Relaxed surfaces of Ni2V2O7 (P21/c)

Miller indices refer to the conventional cell with roughly a = 6.5 Å, b = 8.3 Å, c = 9.3 Å, beta = 99.9°. A slab's termination, or an adsorbate's site, needn't be the most stable one. Unless it was free, the lattice is the bulk crystal's, which may come from another functional.

A (010) slab with OH added as an adsorbate (1 H, 8 Ni, 29 O and 8 V atoms, net moment 1 μB), relaxed in r2SCAN+U with the first 11 atoms held:
46
Lattice="6.5332 0 0 1.6206 9.2193 0 0 0 24.9184" pbc="T T F"
O 2.606 3.473 5.66
V 2.907 3.475 7.211
O 4.591 3.627 7.595
O 2.752 1.72 7.93
O 5.954 6.332 7.943
O 6.829 8.926 7.991
Ni 6.32 4.366 8.127
O 1.792 4.498 8.067
Ni 4.834 1.632 8.234
O 6.681 2.294 8.451
V 6.607 7.537 8.873
V 1.544 1.766 9.249
O 1.53 6.956 9.624
O 1.306 0.309 10.071
Ni 1.829 4.96 10.075
O 3.78 5.515 10.136
Ni 3.372 7.522 10.123
O 4.622 1.435 10.192
O 6.368 4.584 10.158
O 5.388 8.06 10.204
O 2.091 2.949 10.354
V 5.011 4.883 11.147
V 4.213 0.272 11.277
O 2.901 7.557 12.055
O 4.567 3.455 12.218
O 5.404 6.054 12.227
Ni 1.013 0.356 12.314
O 2.966 0.912 12.264
Ni 2.554 2.911 12.285
O 2.117 4.917 12.333
O 7.173 9.202 12.289
O 0.71 2.352 12.787
V 2.35 6.373 13.156
V 5.795 2.941 13.543
O 7.489 6.902 13.946
Ni 5.641 6.247 14.174
O 2.649 9.14 14.316
O 6.025 4.333 14.424
Ni 7.178 8.992 14.373
O 5.14 1.757 14.495
O 3.544 6.327 14.501
O 5.354 8.241 14.78
V 3.68 8.083 15.202
O 7.047 8.537 16.352
H 5.016 0.061 16.83
O 3.411 8.18 16.765

A (010) slab with OH added as an adsorbate (1 H, 8 Ni, 29 O and 8 V atoms, net moment 1 μB), relaxed in r2SCAN+U with the first 11 atoms held:
46
Lattice="6.5332 0 0 1.6206 9.2193 0 0 0 24.9184" pbc="T T F"
O 2.606 3.473 5.66
V 2.907 3.475 7.211
O 4.591 3.627 7.595
O 2.752 1.72 7.93
O 5.954 6.332 7.943
O 6.829 8.926 7.991
Ni 6.32 4.366 8.127
O 1.792 4.498 8.067
Ni 4.834 1.632 8.234
O 6.681 2.294 8.451
V 6.607 7.537 8.873
V 1.544 1.765 9.25
O 1.53 6.957 9.626
O 1.305 0.309 10.073
Ni 1.83 4.96 10.075
O 3.78 5.515 10.13
Ni 3.373 7.522 10.124
O 4.62 1.434 10.191
O 6.369 4.584 10.158
O 5.39 8.059 10.205
O 2.09 2.948 10.354
V 5.008 4.88 11.142
V 4.215 0.272 11.278
O 2.906 7.558 12.06
O 4.569 3.452 12.213
O 5.394 6.051 12.224
Ni 1.013 0.355 12.32
O 2.966 0.91 12.264
Ni 2.555 2.908 12.285
O 2.125 4.915 12.331
O 7.178 9.209 12.289
O 0.712 2.351 12.792
V 2.355 6.37 13.156
V 5.794 2.94 13.543
O 7.488 6.896 13.928
Ni 5.646 6.242 14.166
O 2.622 9.139 14.334
O 6.021 4.332 14.424
Ni 7.153 8.991 14.366
O 5.131 1.758 14.487
O 3.542 6.333 14.514
O 5.339 8.271 14.636
V 3.697 8.096 15.176
O 6.964 8.438 16.295
O 3.538 8.212 16.751
H 6.341 9.002 16.782

A (010) slab with OH added as an adsorbate (1 H, 8 Ni, 29 O and 8 V atoms, net moment 1 μB), relaxed in r2SCAN+U with the first 11 atoms held:
46
Lattice="6.5332 0 0 1.6206 9.2193 0 0 0 24.9184" pbc="T T F"
O 2.606 3.473 5.66
V 2.907 3.475 7.211
O 4.591 3.627 7.595
O 2.752 1.72 7.93
O 5.954 6.332 7.943
O 6.829 8.926 7.991
Ni 6.32 4.366 8.127
O 1.792 4.498 8.067
Ni 4.834 1.632 8.234
O 6.681 2.294 8.451
V 6.607 7.537 8.873
V 1.544 1.765 9.249
O 1.53 6.956 9.624
O 1.305 0.309 10.072
Ni 1.829 4.959 10.076
O 3.781 5.514 10.134
Ni 3.373 7.522 10.123
O 4.621 1.434 10.191
O 6.368 4.583 10.159
O 5.389 8.059 10.205
O 2.091 2.947 10.353
V 5.009 4.88 11.146
V 4.215 0.272 11.277
O 2.903 7.557 12.056
O 4.568 3.453 12.218
O 5.399 6.052 12.226
Ni 1.015 0.354 12.318
O 2.967 0.91 12.265
Ni 2.555 2.909 12.285
O 2.116 4.915 12.327
O 7.175 9.206 12.29
O 0.712 2.35 12.789
V 2.35 6.37 13.152
V 5.796 2.938 13.544
O 7.488 6.901 13.934
Ni 5.643 6.242 14.171
O 2.644 9.137 14.327
O 6.028 4.331 14.423
Ni 7.174 8.992 14.37
O 5.143 1.755 14.496
O 3.54 6.322 14.502
O 5.349 8.24 14.75
V 3.68 8.078 15.199
O 7.008 8.478 16.328
O 3.439 8.172 16.765
H 6.56 9.173 16.84

A (010) slab with O added as an adsorbate (8 Ni, 29 O and 8 V atoms, net moment 2 μB), relaxed in r2SCAN+U with the first 11 atoms held:
45
Lattice="6.5332 0 0 1.6206 9.2193 0 0 0 24.9184" pbc="T T F"
O 2.606 3.473 5.66
V 2.907 3.475 7.211
O 4.591 3.627 7.595
O 2.752 1.72 7.93
O 5.954 6.332 7.943
O 6.829 8.926 7.991
Ni 6.32 4.366 8.127
O 1.792 4.498 8.067
Ni 4.834 1.632 8.234
O 6.681 2.294 8.451
V 6.607 7.537 8.873
V 1.544 1.766 9.249
O 1.53 6.958 9.623
O 1.3 0.309 10.071
Ni 1.833 4.961 10.073
O 3.782 5.518 10.119
Ni 3.374 7.523 10.117
O 4.642 1.415 10.2
O 6.373 4.585 10.153
O 5.391 8.059 10.209
O 2.096 2.948 10.35
V 5.009 4.884 11.133
V 4.215 0.264 11.289
O 2.906 7.563 12.048
O 4.568 3.456 12.198
O 5.399 6.056 12.212
Ni 1.005 0.358 12.307
O 2.959 0.912 12.251
Ni 2.556 2.914 12.284
O 2.138 4.919 12.329
O 7.164 9.197 12.33
O 0.715 2.351 12.775
V 2.369 6.375 13.153
V 5.796 2.945 13.527
O 7.498 6.89 13.928
Ni 5.655 6.249 14.154
O 2.606 9.127 14.317
O 6.023 4.337 14.408
Ni 7.165 8.988 14.379
O 5.131 1.762 14.461
O 3.562 6.349 14.502
O 5.372 8.286 14.619
V 3.739 8.111 15.162
O 7.348 8.542 16.231
O 3.555 8.185 16.733

A (010) slab with O added as an adsorbate (8 Ni, 29 O and 8 V atoms, net moment 2 μB), relaxed in r2SCAN+U with the first 11 atoms held:
45
Lattice="6.5332 0 0 1.6206 9.2193 0 0 0 24.9184" pbc="T T F"
O 2.606 3.473 5.66
V 2.907 3.475 7.211
O 4.591 3.627 7.595
O 2.752 1.72 7.93
O 5.954 6.332 7.943
O 6.829 8.926 7.991
Ni 6.32 4.366 8.127
O 1.792 4.498 8.067
Ni 4.834 1.632 8.234
O 6.681 2.294 8.451
V 6.607 7.537 8.873
V 1.542 1.764 9.248
O 1.53 6.959 9.624
O 1.29 0.31 10.075
Ni 1.835 4.961 10.077
O 3.786 5.519 10.12
Ni 3.374 7.523 10.121
O 4.659 1.415 10.205
O 6.375 4.579 10.151
O 5.39 8.064 10.207
O 2.1 2.947 10.345
V 5.013 4.881 11.134
V 4.22 0.265 11.29
O 2.904 7.566 12.053
O 2.964 0.916 12.247
O 4.566 3.455 12.199
O 5.412 6.054 12.209
Ni 1.004 0.361 12.299
Ni 2.556 2.917 12.281
O 2.137 4.922 12.327
O 7.163 9.186 12.342
O 0.712 2.352 12.763
V 2.376 6.375 13.158
V 5.798 2.941 13.527
O 7.511 6.889 13.939
Ni 5.663 6.249 14.153
O 2.619 9.135 14.314
O 6.023 4.334 14.407
Ni 7.183 8.982 14.373
O 5.142 1.751 14.46
O 3.58 6.354 14.496
O 5.387 8.294 14.619
V 3.758 8.119 15.161
O 7.445 8.681 16.211
O 3.578 8.194 16.732

A (010) slab with O added as an adsorbate (8 Ni, 29 O and 8 V atoms), relaxed in r2SCAN+U with the first 11 atoms held:
45
Lattice="6.5332 0 0 1.6206 9.2193 0 0 0 24.9184" pbc="T T F"
O 2.606 3.473 5.66
V 2.907 3.475 7.211
O 4.591 3.627 7.595
O 2.752 1.72 7.93
O 5.954 6.332 7.943
O 6.829 8.926 7.991
Ni 6.32 4.366 8.127
O 1.792 4.498 8.067
Ni 4.834 1.632 8.234
O 6.681 2.294 8.451
V 6.607 7.537 8.873
V 1.547 1.773 9.25
O 1.527 6.953 9.622
O 1.309 0.311 10.066
Ni 1.832 4.958 10.092
O 3.784 5.507 10.143
Ni 3.37 7.509 10.114
O 4.586 1.437 10.18
O 6.371 4.588 10.166
O 5.376 8.051 10.195
O 2.088 2.946 10.366
V 5.011 4.871 11.162
V 4.187 0.265 11.257
O 2.902 7.576 12.036
O 4.577 3.422 12.21
O 7.165 9.182 12.245
Ni 1.002 0.354 12.254
O 2.957 0.883 12.278
Ni 2.555 2.904 12.311
O 5.4 6.025 12.258
O 2.18 4.913 12.371
O 0.704 2.325 12.772
V 2.398 6.395 13.17
V 5.785 2.89 13.542
O 7.499 6.903 13.914
Ni 5.661 6.202 14.231
Ni 7.041 8.931 14.268
O 2.522 9.064 14.282
O 5.108 1.677 14.449
O 6.005 4.271 14.435
O 3.588 6.432 14.475
O 5.524 8.071 15.117
O 1.622 0.639 15.243
V 3.82 8.126 15.444
O 3.506 7.724 16.933

A (010) slab with O added as an adsorbate (8 Ni, 29 O and 8 V atoms), relaxed in r2SCAN+U with the first 11 atoms held:
45
Lattice="6.5332 0 0 1.6206 9.2193 0 0 0 24.9184" pbc="T T F"
O 2.606 3.473 5.66
V 2.907 3.475 7.211
O 4.591 3.627 7.595
O 2.752 1.72 7.93
O 5.954 6.332 7.943
O 6.829 8.926 7.991
Ni 6.32 4.366 8.127
O 1.792 4.498 8.067
Ni 4.834 1.632 8.234
O 6.681 2.294 8.451
V 6.607 7.537 8.873
V 1.543 1.765 9.248
O 1.529 6.96 9.624
O 1.294 0.31 10.072
Ni 1.835 4.962 10.074
O 3.782 5.523 10.105
Ni 3.374 7.525 10.119
O 4.659 1.403 10.206
O 6.374 4.585 10.152
O 5.392 8.061 10.212
O 2.1 2.947 10.345
V 5.004 4.882 11.124
V 4.215 0.26 11.296
O 2.907 7.572 12.049
O 2.951 0.916 12.236
O 4.567 3.451 12.187
O 5.389 6.052 12.204
Ni 0.995 0.364 12.305
Ni 2.557 2.917 12.279
O 2.158 4.921 12.318
O 7.158 9.193 12.361
O 0.715 2.356 12.763
V 2.383 6.374 13.151
V 5.795 2.946 13.519
O 7.505 6.87 13.908
Ni 5.657 6.251 14.141
O 2.58 9.139 14.312
O 5.126 1.761 14.445
O 6.015 4.34 14.399
Ni 7.164 8.984 14.374
O 3.575 6.373 14.508
O 5.371 8.32 14.489
V 3.767 8.144 15.13
O 7.312 8.669 16.132
O 3.675 8.237 16.702

A (010) slab with O added as an adsorbate (8 Ni, 29 O and 8 V atoms, net moment 2 μB), relaxed in r2SCAN+U with the first 11 atoms held:
45
Lattice="6.5332 0 0 1.6206 9.2193 0 0 0 24.9184" pbc="T T F"
O 2.606 3.473 5.66
V 2.907 3.475 7.211
O 4.591 3.627 7.595
O 2.752 1.72 7.93
O 5.954 6.332 7.943
O 6.829 8.926 7.991
Ni 6.32 4.366 8.127
O 1.792 4.498 8.067
Ni 4.834 1.632 8.234
O 6.681 2.294 8.451
V 6.607 7.537 8.873
V 1.544 1.765 9.249
O 1.531 6.955 9.621
O 1.302 0.308 10.07
Ni 1.831 4.959 10.076
O 3.782 5.516 10.14
Ni 3.373 7.522 10.119
O 4.633 1.428 10.196
O 6.37 4.582 10.156
O 5.39 8.059 10.205
O 2.094 2.947 10.353
V 5.015 4.885 11.148
V 4.217 0.269 11.282
O 2.888 7.554 12.047
O 4.567 3.459 12.216
O 5.417 6.057 12.226
Ni 1.009 0.353 12.31
O 2.965 0.909 12.26
Ni 2.554 2.91 12.286
O 2.107 4.917 12.331
O 7.168 9.198 12.309
O 0.711 2.347 12.781
V 2.347 6.372 13.152
V 5.797 2.937 13.539
O 7.497 6.9 13.972
Ni 5.651 6.237 14.176
O 2.648 9.125 14.308
O 6.033 4.326 14.421
Ni 7.167 8.994 14.39
O 5.139 1.752 14.483
O 3.56 6.327 14.475
O 5.373 8.234 14.807
V 3.685 8.076 15.193
O 7.095 8.565 16.37
O 3.317 8.095 16.738

A (010) slab with O added as an adsorbate (8 Ni, 29 O and 8 V atoms, net moment 2 μB), relaxed in r2SCAN+U with the first 11 atoms held:
45
Lattice="6.5332 0 0 1.6206 9.2193 0 0 0 24.9184" pbc="T T F"
O 2.606 3.473 5.66
V 2.907 3.475 7.211
O 4.591 3.627 7.595
O 2.752 1.72 7.93
O 5.954 6.332 7.943
O 6.829 8.926 7.991
Ni 6.32 4.366 8.127
O 1.792 4.498 8.067
Ni 4.834 1.632 8.234
O 6.681 2.294 8.451
V 6.607 7.537 8.873
V 1.543 1.765 9.247
O 1.533 6.953 9.615
O 1.296 0.305 10.063
Ni 1.829 4.958 10.076
O 3.782 5.509 10.147
Ni 3.377 7.517 10.109
O 4.647 1.423 10.199
O 6.368 4.578 10.16
O 5.391 8.057 10.206
O 2.094 2.947 10.351
V 5.016 4.879 11.156
V 4.22 0.267 11.287
O 2.878 7.553 12.031
O 2.957 0.911 12.246
O 4.564 3.455 12.23
O 5.42 6.054 12.23
Ni 0.997 0.36 12.274
Ni 2.552 2.91 12.284
O 2.11 4.919 12.338
O 7.156 9.198 12.33
O 0.706 2.357 12.769
V 2.348 6.379 13.147
V 5.8 2.932 13.551
O 7.507 6.908 13.981
Ni 5.659 6.248 14.179
O 2.701 9.137 14.247
O 6.036 4.33 14.421
O 5.18 1.741 14.515
O 3.573 6.353 14.463
Ni 7.202 8.977 14.462
O 5.385 8.239 14.877
V 3.701 8.101 15.168
O 7.563 8.632 16.458
O 3.232 8.148 16.717

A (010) slab with O2H added as an adsorbate (1 H, 8 Ni, 30 O and 8 V atoms, net moment 1 μB), relaxed in r2SCAN+U with the first 11 atoms held:
47
Lattice="6.5332 0 0 1.6206 9.2193 0 0 0 24.9184" pbc="T T F"
O 2.606 3.473 5.66
V 2.907 3.475 7.211
O 4.591 3.627 7.595
O 2.752 1.72 7.93
O 5.954 6.332 7.943
O 6.829 8.926 7.991
Ni 6.32 4.366 8.127
O 1.792 4.498 8.067
Ni 4.834 1.632 8.234
O 6.681 2.294 8.451
V 6.607 7.537 8.873
V 1.544 1.766 9.251
O 1.528 6.958 9.631
O 1.305 0.311 10.075
Ni 1.827 4.961 10.074
O 3.775 5.515 10.129
Ni 3.371 7.525 10.135
O 4.624 1.433 10.191
O 6.368 4.576 10.152
O 5.39 8.062 10.206
O 2.09 2.952 10.354
V 5.006 4.873 11.133
V 4.217 0.274 11.279
O 2.91 7.559 12.075
O 4.57 3.452 12.214
O 5.406 6.047 12.204
Ni 1.02 0.356 12.335
O 2.967 0.923 12.256
Ni 2.555 2.915 12.287
O 7.183 9.213 12.289
O 2.129 4.922 12.35
O 0.715 2.353 12.795
V 2.359 6.375 13.178
V 5.795 2.941 13.543
O 7.493 6.903 13.955
Ni 5.646 6.239 14.135
O 6.024 4.333 14.423
Ni 7.133 9.005 14.362
O 2.648 9.137 14.357
O 5.138 1.758 14.491
O 3.548 6.335 14.534
O 5.331 8.265 14.511
V 3.767 8.106 15.161
O 7.576 8.479 16.349
O 3.756 8.258 16.771
O 6.389 0.174 17.192
H 2.339 8.98 17.5

A (010) slab with O2H added as an adsorbate (1 H, 8 Ni, 30 O and 8 V atoms, net moment 1 μB), relaxed in r2SCAN+U with the first 11 atoms held:
47
Lattice="6.5332 0 0 1.6206 9.2193 0 0 0 24.9184" pbc="T T F"
O 2.606 3.473 5.66
V 2.907 3.475 7.211
O 4.591 3.627 7.595
O 2.752 1.72 7.93
O 5.954 6.332 7.943
O 6.829 8.926 7.991
Ni 6.32 4.366 8.127
O 1.792 4.498 8.067
Ni 4.834 1.632 8.234
O 6.681 2.294 8.451
V 6.607 7.537 8.873
V 1.544 1.767 9.252
O 1.528 6.958 9.634
O 1.303 0.312 10.076
O 6.369 4.57 10.147
Ni 1.827 4.963 10.07
O 3.773 5.518 10.134
Ni 3.37 7.528 10.143
O 4.63 1.43 10.191
O 5.39 8.063 10.206
O 2.09 2.956 10.353
V 5.009 4.872 11.129
V 4.22 0.275 11.284
O 2.906 7.559 12.089
O 2.964 0.934 12.247
O 4.569 3.456 12.212
O 5.424 6.047 12.193
Ni 1.016 0.364 12.336
Ni 2.555 2.918 12.285
O 7.189 9.212 12.29
O 2.131 4.924 12.367
O 0.711 2.359 12.793
V 2.367 6.374 13.194
V 5.791 2.941 13.542
O 7.511 6.896 13.998
Ni 5.664 6.23 14.116
O 5.329 8.293 14.32
O 6.021 4.332 14.427
Ni 7.152 9.003 14.388
O 2.637 9.161 14.371
O 5.125 1.759 14.482
O 3.575 6.353 14.54
V 3.826 8.144 15.082
O 7.371 8.788 16.469
O 4.038 8.348 16.676
H 5.536 8.659 17.038
O 6.476 8.767 17.432

A (010) slab with O2H added as an adsorbate (1 H, 8 Ni, 30 O and 8 V atoms, net moment 1 μB), relaxed in r2SCAN+U with the first 11 atoms held:
47
Lattice="6.5332 0 0 1.6206 9.2193 0 0 0 24.9184" pbc="T T F"
O 2.606 3.473 5.66
V 2.907 3.475 7.211
O 4.591 3.627 7.595
O 2.752 1.72 7.93
O 5.954 6.332 7.943
O 6.829 8.926 7.991
Ni 6.32 4.366 8.127
O 1.792 4.498 8.067
Ni 4.834 1.632 8.234
O 6.681 2.294 8.451
V 6.607 7.537 8.873
V 1.544 1.767 9.252
O 1.528 6.958 9.634
O 1.303 0.312 10.077
O 6.368 4.569 10.146
Ni 1.827 4.963 10.07
O 3.773 5.519 10.135
Ni 3.369 7.528 10.144
O 4.631 1.43 10.192
O 5.39 8.063 10.206
O 2.09 2.955 10.353
V 5.01 4.872 11.129
V 4.221 0.274 11.284
O 2.905 7.559 12.09
O 2.964 0.932 12.248
O 4.568 3.458 12.211
O 5.427 6.047 12.193
Ni 1.015 0.364 12.337
Ni 2.554 2.917 12.285
O 7.187 9.211 12.292
O 2.126 4.924 12.366
O 0.712 2.357 12.79
V 2.363 6.373 13.193
V 5.792 2.941 13.54
O 7.511 6.899 14.003
Ni 5.663 6.229 14.117
O 5.329 8.289 14.342
O 6.023 4.332 14.425
Ni 7.154 9 14.397
O 2.638 9.162 14.372
O 5.125 1.761 14.481
O 3.573 6.349 14.535
V 3.817 8.138 15.087
O 7.378 8.819 16.462
O 4.02 8.331 16.682
H 5.542 8.598 17.014
O 6.48 8.68 17.413

A (010) slab with O2H added as an adsorbate (1 H, 8 Ni, 30 O and 8 V atoms, net moment 1 μB), relaxed in r2SCAN+U with the first 11 atoms held:
47
Lattice="6.5332 0 0 1.6206 9.2193 0 0 0 24.9184" pbc="T T F"
O 2.606 3.473 5.66
V 2.907 3.475 7.211
O 4.591 3.627 7.595
O 2.752 1.72 7.93
O 5.954 6.332 7.943
O 6.829 8.926 7.991
Ni 6.32 4.366 8.127
O 1.792 4.498 8.067
Ni 4.834 1.632 8.234
O 6.681 2.294 8.451
V 6.607 7.537 8.873
V 1.544 1.765 9.249
O 1.529 6.956 9.627
O 1.304 0.311 10.072
O 6.37 4.568 10.149
Ni 1.831 4.962 10.074
O 3.783 5.518 10.128
Ni 3.373 7.526 10.13
O 4.628 1.434 10.195
O 5.391 8.063 10.208
O 2.091 2.951 10.352
V 5.013 4.877 11.131
V 4.215 0.276 11.285
O 2.902 7.556 12.064
O 4.569 3.458 12.23
O 5.432 6.05 12.194
Ni 1.014 0.351 12.334
O 2.961 0.932 12.256
Ni 2.548 2.917 12.282
O 2.118 4.916 12.334
O 7.173 9.216 12.301
O 0.698 2.366 12.791
V 2.362 6.368 13.168
V 5.795 2.957 13.541
O 7.518 6.895 13.99
Ni 5.654 6.276 14.13
O 2.632 9.161 14.329
O 6.057 4.348 14.391
Ni 7.171 8.988 14.401
O 3.572 6.316 14.486
O 5.352 8.272 14.528
O 5.152 1.784 14.558
V 3.753 8.109 15.131
H 5.173 1.528 16.157
O 7.196 8.982 16.487
O 3.658 8.216 16.708
O 5.299 0.952 16.981

A (010) slab with OH added as an adsorbate (1 H, 8 Ni, 29 O and 8 V atoms, net moment 1 μB), relaxed in r2SCAN+U with the first 11 atoms held:
46
Lattice="6.5332 0 0 1.6206 9.2193 0 0 0 24.9184" pbc="T T F"
O 2.606 3.473 5.66
V 2.907 3.475 7.211
O 4.591 3.627 7.595
O 2.752 1.72 7.93
O 5.954 6.332 7.943
O 6.829 8.926 7.991
Ni 6.32 4.366 8.127
O 1.792 4.498 8.067
Ni 4.834 1.632 8.234
O 6.681 2.294 8.451
V 6.607 7.537 8.873
V 1.546 1.768 9.249
O 1.53 6.957 9.622
O 1.315 0.309 10.071
Ni 1.83 4.96 10.083
Ni 3.372 7.516 10.117
O 4.589 1.438 10.179
O 6.369 4.599 10.173
O 3.783 5.517 10.163
O 5.382 8.048 10.203
O 2.091 2.949 10.354
V 5.013 4.881 11.177
V 4.196 0.268 11.259
O 2.906 7.564 12.049
O 4.567 3.43 12.218
O 7.179 9.198 12.241
Ni 1.015 0.347 12.31
O 2.967 0.896 12.275
Ni 2.557 2.904 12.287
O 2.115 4.914 12.34
O 5.389 6.013 12.302
O 0.72 2.321 12.763
V 2.342 6.381 13.143
V 5.8 2.89 13.529
O 7.469 6.929 13.897
Ni 5.663 6.184 14.3
Ni 7.115 8.969 14.267
O 6.061 4.249 14.426
O 2.57 9.125 14.358
O 5.143 1.699 14.477
O 3.525 6.358 14.494
O 5.335 8.361 14.754
V 3.676 8.097 15.181
O 6.008 6.682 16.238
H 5.262 6.894 16.833
O 3.456 8.062 16.759

A (010) slab with OH added as an adsorbate (1 H, 8 Ni, 29 O and 8 V atoms, net moment 1 μB), relaxed in r2SCAN+U with the first 11 atoms held:
46
Lattice="6.5332 0 0 1.6206 9.2193 0 0 0 24.9184" pbc="T T F"
O 2.606 3.473 5.66
V 2.907 3.475 7.211
O 4.591 3.627 7.595
O 2.752 1.72 7.93
O 5.954 6.332 7.943
O 6.829 8.926 7.991
Ni 6.32 4.366 8.127
O 1.792 4.498 8.067
Ni 4.834 1.632 8.234
O 6.681 2.294 8.451
V 6.607 7.537 8.873
V 1.546 1.768 9.249
O 1.53 6.958 9.622
O 1.316 0.308 10.07
Ni 1.83 4.961 10.083
Ni 3.371 7.517 10.119
O 4.589 1.437 10.18
O 6.37 4.601 10.172
O 3.783 5.519 10.165
O 5.382 8.047 10.202
O 2.091 2.949 10.354
V 5.016 4.886 11.177
V 4.196 0.266 11.258
O 2.903 7.562 12.05
O 4.568 3.432 12.214
O 7.179 9.195 12.24
Ni 1.017 0.344 12.311
O 2.969 0.895 12.275
Ni 2.558 2.904 12.286
O 2.117 4.913 12.346
O 5.395 6.017 12.301
O 0.72 2.316 12.76
V 2.341 6.382 13.149
V 5.799 2.885 13.522
O 7.471 6.926 13.91
Ni 5.663 6.17 14.307
Ni 7.115 8.972 14.263
O 6.063 4.242 14.42
O 2.572 9.125 14.357
O 5.136 1.697 14.469
O 3.533 6.361 14.493
O 5.347 8.363 14.801
V 3.678 8.099 15.19
O 5.963 6.643 16.246
H 5.2 6.752 16.849
O 3.419 8.048 16.761

A (010) slab with O added as an adsorbate (8 Ni, 29 O and 8 V atoms, net moment 2 μB), relaxed in r2SCAN+U with the first 11 atoms held:
45
Lattice="6.5332 0 0 1.6206 9.2193 0 0 0 24.9184" pbc="T T F"
O 2.606 3.473 5.66
V 2.907 3.475 7.211
O 4.591 3.627 7.595
O 2.752 1.72 7.93
O 5.954 6.332 7.943
O 6.829 8.926 7.991
Ni 6.32 4.366 8.127
O 1.792 4.498 8.067
Ni 4.834 1.632 8.234
O 6.681 2.294 8.451
V 6.607 7.537 8.873
V 1.546 1.768 9.25
O 1.529 6.958 9.624
O 1.316 0.31 10.071
Ni 1.83 4.961 10.081
Ni 3.37 7.519 10.124
O 4.596 1.437 10.181
O 6.37 4.597 10.168
O 3.781 5.519 10.162
O 5.383 8.05 10.203
O 2.092 2.951 10.354
V 5.016 4.884 11.17
V 4.2 0.268 11.261
O 2.899 7.561 12.057
O 4.568 3.438 12.212
O 7.182 9.195 12.246
Ni 1.019 0.347 12.318
O 2.97 0.9 12.272
Ni 2.558 2.907 12.287
O 5.402 6.023 12.285
O 2.113 4.917 12.35
O 0.721 2.321 12.762
V 2.341 6.382 13.158
V 5.802 2.898 13.524
O 7.477 6.931 13.943
Ni 5.656 6.195 14.268
Ni 7.127 8.987 14.274
O 6.063 4.264 14.411
O 2.579 9.131 14.361
O 5.14 1.712 14.472
O 3.533 6.354 14.492
O 5.35 8.348 14.721
V 3.691 8.101 15.187
O 5.973 6.723 16.194
O 3.453 8.082 16.752

A (010) slab with O2H added as an adsorbate (1 H, 8 Ni, 30 O and 8 V atoms, net moment 1 μB), relaxed in r2SCAN+U with the first 11 atoms held:
47
Lattice="6.5332 0 0 1.6206 9.2193 0 0 0 24.9184" pbc="T T F"
O 2.606 3.473 5.66
V 2.907 3.475 7.211
O 4.591 3.627 7.595
O 2.752 1.72 7.93
O 5.954 6.332 7.943
O 6.829 8.926 7.991
Ni 6.32 4.366 8.127
O 1.792 4.498 8.067
Ni 4.834 1.632 8.234
O 6.681 2.294 8.451
V 6.607 7.537 8.873
V 1.547 1.77 9.25
O 1.532 6.949 9.611
O 1.315 0.306 10.057
Ni 1.838 4.962 10.079
Ni 3.364 7.517 10.114
O 4.61 1.434 10.186
O 6.374 4.613 10.185
O 3.792 5.515 10.185
O 5.371 8.04 10.188
O 2.104 2.958 10.348
V 5.036 4.921 11.198
V 4.19 0.257 11.255
O 2.837 7.518 12.029
O 4.598 3.487 12.238
Ni 1 0.296 12.31
O 2.96 0.894 12.256
Ni 2.578 2.894 12.276
O 5.427 6.088 12.309
O 7.146 9.155 12.251
O 2.151 4.906 12.405
O 0.725 2.269 12.673
V 2.33 6.383 13.198
V 5.863 2.86 13.489
O 7.407 6.854 13.978
Ni 5.594 6.284 14.161
Ni 7.059 8.948 14.307
O 2.498 9.069 14.284
O 5.168 1.713 14.421
O 3.641 6.411 14.433
O 6.317 4.132 14.471
O 5.267 8.694 14.953
V 3.683 8.196 15.234
H 6.258 4.517 15.698
O 5.794 6.32 16.056
O 6.141 5.183 16.591
O 3.279 8.166 16.766

A (010) slab with O2H added as an adsorbate (1 H, 8 Ni, 30 O and 8 V atoms, net moment 1 μB), relaxed in r2SCAN+U with the first 11 atoms held:
47
Lattice="6.5332 0 0 1.6206 9.2193 0 0 0 24.9184" pbc="T T F"
O 2.606 3.473 5.66
V 2.907 3.475 7.211
O 4.591 3.627 7.595
O 2.752 1.72 7.93
O 5.954 6.332 7.943
O 6.829 8.926 7.991
Ni 6.32 4.366 8.127
O 1.792 4.498 8.067
Ni 4.834 1.632 8.234
O 6.681 2.294 8.451
V 6.607 7.537 8.873
V 1.545 1.767 9.249
O 1.529 6.957 9.624
O 1.315 0.309 10.071
Ni 1.832 4.963 10.082
Ni 3.367 7.519 10.127
O 4.596 1.436 10.18
O 6.371 4.602 10.173
O 3.784 5.522 10.165
O 5.38 8.047 10.201
O 2.091 2.952 10.352
V 5.019 4.893 11.175
V 4.197 0.266 11.259
O 2.909 7.544 12.061
O 4.572 3.435 12.219
O 7.181 9.185 12.233
Ni 1.022 0.327 12.318
O 2.968 0.908 12.266
Ni 2.557 2.902 12.28
O 5.406 6.019 12.298
O 2.13 4.9 12.365
O 0.703 2.323 12.754
V 2.356 6.369 13.175
V 5.792 2.885 13.51
O 7.483 6.899 13.945
Ni 5.646 6.228 14.307
Ni 7.119 8.946 14.261
O 2.569 9.126 14.325
O 5.135 1.697 14.438
O 6.063 4.243 14.466
O 3.532 6.339 14.52
O 5.345 8.316 14.691
V 3.706 8.121 15.178
H 6.145 4.396 16.013
O 5.923 6.174 16.393
O 3.471 8.197 16.74
O 6.166 4.968 16.859

A (010) slab (8 Ni, 28 O and 8 V atoms), relaxed in r2SCAN+U with the first 11 atoms held:
44
Lattice="6.5332 0 0 1.6206 9.2193 0 0 0 24.9184" pbc="T T F"
O 2.606 3.473 5.66
V 2.907 3.475 7.211
O 4.591 3.627 7.595
O 2.752 1.72 7.93
O 5.954 6.332 7.943
O 6.829 8.926 7.991
Ni 6.32 4.366 8.127
O 1.792 4.498 8.067
Ni 4.834 1.632 8.234
O 6.681 2.294 8.451
V 6.607 7.537 8.873
V 1.545 1.768 9.251
O 1.528 6.957 9.627
O 1.312 0.312 10.073
Ni 1.83 4.96 10.079
O 3.781 5.516 10.144
Ni 3.369 7.522 10.127
O 4.605 1.44 10.187
O 6.369 4.583 10.158
O 5.383 8.059 10.2
O 2.091 2.95 10.358
V 5.014 4.882 11.152
V 4.204 0.272 11.267
O 2.903 7.56 12.06
O 4.573 3.449 12.218
O 5.416 6.051 12.23
Ni 1.019 0.35 12.338
O 2.97 0.907 12.274
Ni 2.558 2.913 12.291
O 2.123 4.921 12.342
O 7.179 9.193 12.26
O 0.717 2.347 12.792
V 2.356 6.378 13.166
V 5.797 2.927 13.546
O 7.492 6.904 13.964
Ni 5.645 6.242 14.183
Ni 7.13 8.975 14.291
O 6.019 4.317 14.428
O 2.602 9.108 14.35
O 5.145 1.723 14.477
O 3.562 6.329 14.488
O 5.4 8.235 14.822
V 3.716 8.084 15.207
O 3.415 8.084 16.758
